Relaxed structures from a DFT study of these cases:
- solid Ta(C19H33N3)(NMe2)3 (C19H33N3 has SMILES C1CCC(N=C([N-]C2CCCCC2)[N-]C2CCCCC2)CC1); molecular crystal, 2 formula units per primitive cell
- gaseous Ta(C19H33N3)(NMe2)3 (C19H33N3 has SMILES C1CCC(N=C([N-]C2CCCCC2)[N-]C2CCCCC2)CC1); 2 formula units per primitive cell

They can include metastable forms, forms that only their symmetry keeps from distorting, and reference structures, such as a clean host or a free molecule. Many lattices were held, and may come from another functional.

The crystal (TaC25H51N6), relaxed in rev-vdW-DF2 with the lattice free:
{"group": "P-1", "cell": {"a": 9.283, "b": 13.088, "c": 13.407, "alpha": 116.9, "beta": 101.76, "gamma": 97.89}, "sites": [["C", "2i", 0.0005, 0.1377, 0.4052], ["C", "2i", 0.0021, 0.7478, 0.9158], ["C", "2i", 0.0424, 0.019, 0.3531], ["C", "2i", 0.0426, 0.4285, 0.8619], ["C", "2i", 0.048, 0.0612, 0.7766], ["C", "2i", 0.1213, 0.6233, 0.6715], ["C", "2i", 0.1592, 0.441, 0.6548], ["C", "2i", 0.1721, 0.8809, 0.6171], ["C", "2i", 0.2209, 0.0813, 0.7965], ["C", "2i", 0.2438, 0.8973, 0.0172], ["C", "2i", 0.2584, 0.9602, 0.748], ["C", "2i", 0.2844, 0.459, 0.9903], ["C", "2i", 0.309, 0.7799, 0.2229], ["C", "2i", 0.3228, 0.8374, 0.3538], ["C", "2i", 0.3471, 0.4003, 0.3512], ["C", "2i", 0.3599, 0.1867, 0.2752], ["C", "2i", 0.3803, 0.3061, 0.3839], ["C", "2i", 0.4179, 0.2935, 0.1652], ["C", "2i", 0.4199, 0.7842, 0.4146], ["C", "2i", 0.4247, 0.2114, 0.6081], ["C", "2i", 0.4336, 0.2316, 0.9642], ["C", "2i", 0.4422, 0.4133, 0.2745], ["C", "2i", 0.444, 0.2714, 0.7396], ["C", "2i", 0.4567, 0.2017, 0.2004], ["C", "2i", 0.4664, 0.7894, 0.2036], ["H", "2i", 0.0003, 0.4217, 0.3809], ["H", "2i", 0.0138, 0.5823, 0.077], ["H", "2i", 0.0164, 0.021, 0.8289], ["H", "2i", 0.0179, 0.9733, 0.4024], ["H", "2i", 0.0208, 0.1481, 0.8115], ["H", "2i", 0.0274, 0.5359, 0.1848], ["H", "2i", 0.0363, 0.3947, 0.609], ["H", "2i", 0.0365, 0.2101, 0.1368], ["H", "2i", 0.0402, 0.1893, 0.3648], ["H", "2i", 0.0403, 0.216, 0.007], ["H", "2i", 0.0438, 0.3383, 0.7965], ["H", "2i", 0.0525, 0.3483, 0.1376], ["H", "2i", 0.0608, 0.1911, 0.5002], ["H", "2i", 0.1315, 0.7173, 0.731], ["H", "2i", 0.166, 0.0342, 0.3645], ["H", "2i", 0.1851, 0.6185, 0.6085], ["H", "2i", 0.2009, 0.7946, 0.5822], ["H", "2i", 0.2073, 0.9437, 0.9687], ["H", "2i", 0.2083, 0.8283, 0.3656], ["H", "2i", 0.2085, 0.3962, 0.7004], ["H", "2i", 0.2099, 0.9236, 0.5685], ["H", "2i", 0.2144, 0.43, 0.5859], ["H", "2i", 0.2167, 0.9394, 0.1012], ["H", "2i", 0.2246, 0.3749, 0.3034], ["H", "2i", 0.2265, 0.9176, 0.7981], ["H", "2i", 0.2343, 0.4597, 0.0591], ["H", "2i", 0.2382, 0.1501, 0.2221], ["H", "2i", 0.2414, 0.8214, 0.1817], ["H", "2i", 0.2479, 0.12, 0.7419], ["H", "2i", 0.248, 0.6848, 0.1778], ["H", "2i", 0.2825, 0.3659, 0.9325], ["H", "2i", 0.296, 0.2604, 0.1136], ["H", "2i", 0.3058, 0.2955, 0.4348], ["H", "2i", 0.3322, 0.2707, 0.7561], ["H", "2i", 0.358, 0.2539, 0.5678], ["H", "2i", 0.3583, 0.1175, 0.5656], ["H", "2i", 0.3593, 0.6904, 0.3805], ["H", "2i", 0.3684, 0.9122, 0.0371], ["H", "2i", 0.3687, 0.4865, 0.4313], ["H", "2i", 0.376, 0.934, 0.3963], ["H", "2i", 0.3827, 0.9728, 0.7636], ["H", "2i", 0.3898, 0.1215, 0.3013], ["H", "2i", 0.4032, 0.5126, 0.033], ["H", "2i", 0.4129, 0.4782, 0.2479], ["H", "2i", 0.4209, 0.7683, 0.7494], ["H", "2i", 0.4345, 0.8312, 0.5097], ["H", "2i", 0.4356, 0.5523, 0.6745], ["H", "2i", 0.4395, 0.117, 0.12], ["H", "2i", 0.4735, 0.1147, 0.7478], ["H", "2i", 0.4929, 0.6342, 0.2178], ["H", "2i", 0.499, 0.3365, 0.4416], ["N", "2i", 0.1673, 0.7707, 0.9495], ["N", "2i", 0.1783, 0.566, 0.7368], ["N", "2i", 0.1972, 0.5056, 0.9248], ["N", "2i", 0.2994, 0.1588, 0.9206], ["N", "2i", 0.4521, 0.7402, 0.0796], ["N", "2i", 0.4992, 0.6966, 0.9127], ["Ta", "2i", 0.2809, 0.6476, 0.913]]}

A free molecule (25 C, 51 H, 6 N and 1 Ta atoms), relaxed in rev-vdW-DF2:
83
pbc="F F F"
H -2.248 -4.046 0.706
H -1.893 -4.469 -0.998
H -3.393 -3.594 -0.586
H -1.242 -0.956 -1.965
H -1.485 -2.609 -2.611
H -2.886 -1.67 -2.026
H 1.678 -2.049 3.846
H 1.762 -0.781 2.585
H 2.751 -2.264 2.432
H 0.547 -4.232 3.259
H -0.166 -4.4 1.629
H 1.607 -4.402 1.828
H -0.982 -2.191 3.988
H -2.591 -2.984 3.993
H -2.453 -1.243 4.346
H -3.725 -1.446 0.887
H -4.052 -0.772 2.508
H -4.167 -2.53 2.245
H 0.668 4.55 -4.056
H 2.101 4.151 -5.02
H -4.495 2.123 2.824
H -4.344 3.876 3.04
H 5.183 -2.473 -2.499
H 4.525 -2.864 -0.901
H 2.725 5.209 -2.82
H 3.365 3.564 -2.959
H 1.969 1.775 -4.292
H 0.429 2.265 -5.014
H -1.906 3.641 3.495
H -2.831 2.623 4.611
H -4.349 3.243 0.602
H -2.826 4.019 1.068
H 5.285 -0.497 -0.931
H 4.27 -0.158 -2.342
H 2.894 -2.151 -3.407
H 3.017 -3.753 -2.665
H 2.35 3.898 -0.696
H 0.807 4.37 -1.429
H -0.551 2.63 -2.73
H 0.065 0.974 -2.884
H -0.85 1.379 3.663
H -2.383 0.617 3.2
H -2.331 2.021 -0.322
H -3.282 0.988 0.776
H 3.143 0.608 -0.225
H 3.235 -1.039 0.424
H 1.894 -2.906 -0.591
H 0.88 -2.606 -2.016
H 2.177 1.666 -1.739
H -0.756 2.562 1.477
H 1.758 -0.282 -2.149
N 0.533 1.971 -0.397
N -1.618 -2.426 -0.5
N 0.682 -2.506 2.028
N -2.185 -1.783 2.297
N -0.592 0.544 1.112
N 0.672 -0.513 -0.351
C -2.318 -3.693 -0.333
C -1.815 -1.885 -1.839
C 1.769 -1.867 2.756
C 0.664 -3.949 2.193
C -2.04 -2.061 3.721
C -3.595 -1.623 1.964
C 1.555 3.89 -4.098
C -3.803 2.978 2.695
C 4.349 -2.257 -1.81
C 2.428 4.147 -2.865
C 1.089 2.431 -4.146
C -2.554 2.745 3.551
C -3.44 3.109 1.212
C 4.339 -0.774 -1.424
C 3.016 -2.673 -2.439
C 1.706 3.742 -1.578
C 0.374 2.034 -2.852
C -1.768 1.522 3.066
C -2.646 1.892 0.727
C 3.15 -0.457 -0.513
C 1.83 -2.326 -1.533
C 1.257 2.275 -1.614
C -1.395 1.665 1.591
C 1.816 -0.832 -1.186
C 0.298 0.778 0.024
Ta -0.655 -1.485 0.979

A free molecule (25 C, 51 H, 6 N and 1 Ta atoms), relaxed in rev-vdW-DF2:
83
pbc="F F F"
H -2.878 -3.913 0.39
H -2.685 -4.253 -1.36
H -3.998 -3.183 -0.79
H -1.521 -0.812 -2.105
H -2.032 -2.355 -2.86
H -3.254 -1.272 -2.14
H 0.987 -4.894 1.278
H -0.763 -4.68 1.011
H -0.126 -4.811 2.676
H 2.311 -2.974 2.188
H 1.454 -1.444 2.545
H 1.213 -2.874 3.596
H -3.931 -1.022 0.752
H -3.986 -0.229 2.352
H -4.594 -1.895 2.17
H -1.355 -2.416 3.769
H -3.126 -2.637 3.923
H -2.41 -1.018 4.132
H 0.975 4.729 -3.511
H 2.324 4.279 -4.57
H -1.495 4.683 2.106
H -2.707 4.761 3.4
H 4.712 -2.926 -2.763
H 3.955 -3.412 -1.236
H 3.131 5.011 -2.297
H 3.569 3.33 -2.635
H 1.938 1.867 -4.092
H 0.446 2.605 -4.696
H -3.743 2.644 2.594
H -3.691 3.831 1.28
H -0.531 3.824 4.243
H -1.841 2.638 4.375
H 5.018 -1.18 -0.965
H 4.103 -0.545 -2.341
H 2.515 -2.193 -3.663
H 2.406 -3.876 -3.125
H 2.664 3.526 -0.31
H 1.168 4.248 -0.926
H -0.42 2.827 -2.349
H -0.009 1.138 -2.701
H -2.943 1.553 0.493
H -1.633 2.746 0.344
H 0.203 1.545 3.441
H 0.275 2.74 2.126
H 3.014 0.11 -0.169
H 2.875 -1.599 0.281
H 1.338 -3.147 -0.98
H 0.415 -2.545 -2.372
H 2.204 1.457 -1.576
H -2 0.782 2.653
H 1.581 -0.357 -2.201
N 0.648 1.795 -0.139
N -2.053 -2.324 -0.739
N 0.243 -2.957 1.71
N -2.483 -1.729 2.121
N -0.63 0.305 1.198
N 0.427 -0.663 -0.456
C -2.942 -3.473 -0.616
C -2.221 -1.654 -2.022
C 0.075 -4.4 1.667
C 1.358 -2.54 2.549
C -3.806 -1.192 1.832
C -2.331 -1.96 3.55
C 1.778 3.982 -3.658
C -2.123 4.065 2.775
C 3.891 -2.684 -2.068
C 2.71 4.002 -2.442
C 1.145 2.599 -3.843
C -3.057 3.198 1.924
C -1.215 3.194 3.649
C 4.061 -1.27 -1.505
C 2.537 -2.841 -2.766
C 1.982 3.542 -1.177
C 0.424 2.146 -2.57
C -2.262 2.205 1.069
C -0.411 2.203 2.8
C 2.895 -0.906 -0.581
C 1.377 -2.453 -1.843
C 1.364 2.148 -1.351
C -1.349 1.333 1.947
C 1.545 -1.023 -1.313
C 0.247 0.6 0.124
Ta -0.945 -1.663 0.789
